Relaxed crystal structures

BeAl4B7 (P-6m2), relaxed in r2SCAN:
{"group": "P-6m2", "cell": {"a": 6.105, "c": 3.221}, "sites": [["Be", "1b", 0, 0, 0.5], ["B", "3k", 0.1714, 0.8286, 0.5], ["B", "3k", 0.499, 0.501, 0.5], ["B", "1f", "2/3", "1/3", 0.5], ["Al", "1c", "1/3", "2/3", 0], ["Al", "3j", 0.8358, 0.1642, 0]]}

MgAl3B8 (P6/mmm), no spin, relaxed in r2SCAN:
{"group": "P6/mmm", "cell": {"a": 6.024, "c": 3.271}, "sites": [["Mg", "1a", 0, 0, 0], ["Al", "3f", 0.5, 0, 0], ["B", "2d", "1/3", "2/3", 0.5], ["B", "6m", 0.1682, 0.3364, 0.5]]}

LiBe3Al4B4 (P-43m), relaxed in r2SCAN:
{"group": "P-43m", "cell": {"a": 5.012}, "sites": [["Li", "1a", 0, 0, 0], ["Be", "3c", 0, 0.5, 0.5], ["Al", "1b", 0.5, 0.5, 0.5], ["Al", "3d", 0.5, 0, 0], ["B", "4e", 0.256, 0.256, 0.256]]}

Be3Al5B4 (P-43m), relaxed in r2SCAN:
{"group": "P-43m", "cell": {"a": 5.061}, "sites": [["Al", "1a", 0, 0, 0], ["Be", "3c", 0, 0.5, 0.5], ["Al", "1b", 0.5, 0.5, 0.5], ["Al", "3d", 0.5, 0, 0], ["B", "4e", 0.2519, 0.2519, 0.2519]]}

MgBe3Al4B4 (P-43m), no spin, relaxed in r2SCAN:
{"group": "P-43m", "cell": {"a": 5.102}, "sites": [["Mg", "1a", 0, 0, 0], ["Be", "3c", 0, 0.5, 0.5], ["Al", "1b", 0.5, 0.5, 0.5], ["Al", "3d", 0.5, 0, 0], ["B", "4e", 0.2564, 0.2564, 0.2564]]}

Al3B5 (R-3m), relaxed in r2SCAN:
{"group": "R-3m", "cell": {"a": 2.98, "c": 28.713}, "sites": [["Al", "3a", 0, 0, 0], ["Al", "6c", 0, 0, 0.1169], ["B", "6c", 0, 0, 0.2763], ["B", "6c", 0, 0, 0.3887], ["B", "3b", 0, 0, 0.5]]}

AlB2 (Immm), relaxed in r2SCAN:
{"group": "Immm", "cell": {"a": 3.275, "b": 33.613, "c": 2.996}, "sites": [["Al", "4g", 0, 0.0684, 0], ["Al", "4h", 0, 0.1499, 0.5], ["Al", "4g", 0, 0.2256, 0], ["B", "4h", 0, 0.4752, 0.5], ["B", "4g", 0, 0.4497, 0], ["B", "4g", 0, 0.3975, 0], ["B", "4h", 0, 0.3715, 0.5], ["B", "4h", 0, 0.3198, 0.5], ["B", "4g", 0, 0.2923, 0]]}

Al7B12 (Immm), no spin, relaxed in r2SCAN:
{"group": "Immm", "cell": {"a": 3.306, "b": 33.586, "c": 2.996}, "sites": [["Al", "2c", 0.5, 0.5, 0], ["Al", "4g", 0, 0.0769, 0], ["Al", "4h", 0, 0.1528, 0.5], ["Al", "4g", 0, 0.2259, 0], ["B", "4h", 0, 0.4743, 0.5], ["B", "4g", 0, 0.4487, 0], ["B", "4g", 0, 0.3973, 0], ["B", "4h", 0, 0.3716, 0.5], ["B", "4h", 0, 0.3201, 0.5], ["B", "4g", 0, 0.2926, 0]]}
